Relaxed structures: P63/mmc Re(10-10) on P42/mnm TiO2(101)

2 cells of Re(10-10) on 1 of TiO2(101), with [0001] along [010]; the film is strained by +3.1% and −0.8% in the plane and −0.4% along its normal. The learned potential PET-MAD placed the film on the substrate, for up to three pairs of terminations. DFT then relaxed up to 6 Å on each side of the interface, with the rest of the substrate held and the rest of the film rigid, and the same atoms of each slab alone.

The interface (O32Re20Ti16), relaxed in r2SCAN+rVV10:
68
Lattice="4.5875 0 0 0 5.4581 0 0 0 44.8" pbc="T T F"
O 0.961 1.795 7.069
O 1.33 4.523 7.07
Ti 0.228 0.342 7.874
Ti 2.066 3.07 7.874
O 3.197 1.435 8.514
O 3.683 4.165 8.515
O 0.923 0.213 9.547
O 1.37 2.943 9.547
Ti 2.401 1.361 10.227
Ti 4.48 4.089 10.225
O 3.674 2.569 11.016
O 3.206 5.298 11.016
O 1.404 1.347 11.984
O 0.891 4.076 11.986
Ti 0 2.554 12.753
Ti 2.294 5.283 12.753
O 3.689 0.998 13.509
O 3.192 3.727 13.509
O 0.898 2.507 14.482
O 1.396 5.237 14.482
Ti 0 0.952 15.238
Ti 2.294 3.681 15.238
O 3.192 2.125 15.995
O 3.689 4.854 15.995
O 0.898 0.905 16.968
O 1.396 3.634 16.968
Ti 2.294 2.078 17.724
Ti 0 4.807 17.724
O 3.192 0.522 18.48
O 3.689 3.251 18.48
O 1.396 2.032 19.453
O 0.898 4.761 19.453
Ti 2.294 0.476 20.21
Ti 0 3.205 20.21
O 3.697 1.639 20.956
O 3.186 4.368 20.956
O 1.412 0.433 21.941
O 0.885 3.163 21.941
Ti 4.578 1.582 22.678
Ti 2.307 4.313 22.68
O 3.722 0.007 23.419
O 3.164 2.735 23.421
O 0.877 1.577 24.432
O 1.429 4.305 24.437
Ti 2.268 2.645 25.138
Ti 0.04 5.379 25.139
O 3.221 1.141 25.734
O 3.674 3.87 25.728
Re 3.517 1.189 27.677
Re 3.445 3.916 27.677
Re 1.17 2.582 28.424
Re 1.194 5.311 28.426
Re 3.476 2.572 29.995
Re 3.483 5.301 29.991
Re 1.189 1.206 30.759
Re 1.184 3.935 30.76
Re 3.477 1.202 32.347
Re 3.483 3.931 32.348
Re 1.187 2.566 33.134
Re 1.187 5.295 33.134
Re 3.477 2.566 34.734
Re 3.477 5.295 34.734
Re 1.187 1.201 35.528
Re 1.187 3.93 35.528
Re 3.481 1.206 37.111
Re 3.481 3.935 37.111
Re 1.183 2.56 37.733
Re 1.183 5.289 37.733

The strained slab of P63/mmc Re(10-10) alone (Re20), relaxed in r2SCAN+rVV10:
20
Lattice="4.5875 0 0 0 5.4581 0 0 0 23.04" pbc="T T F"
Re 3.504 1.167 6.526
Re 3.504 3.896 6.526
Re 1.21 2.536 7.16
Re 1.21 5.265 7.16
Re 3.503 2.536 8.751
Re 3.503 5.265 8.751
Re 1.21 1.171 9.516
Re 1.21 3.9 9.516
Re 3.503 1.171 11.126
Re 3.503 3.9 11.126
Re 1.211 2.535 11.905
Re 1.211 5.264 11.905
Re 3.501 2.535 13.505
Re 3.501 5.264 13.505
Re 1.211 1.17 14.299
Re 1.211 3.899 14.299
Re 3.505 1.175 15.882
Re 3.505 3.904 15.882
Re 1.206 2.529 16.504
Re 1.206 5.258 16.504
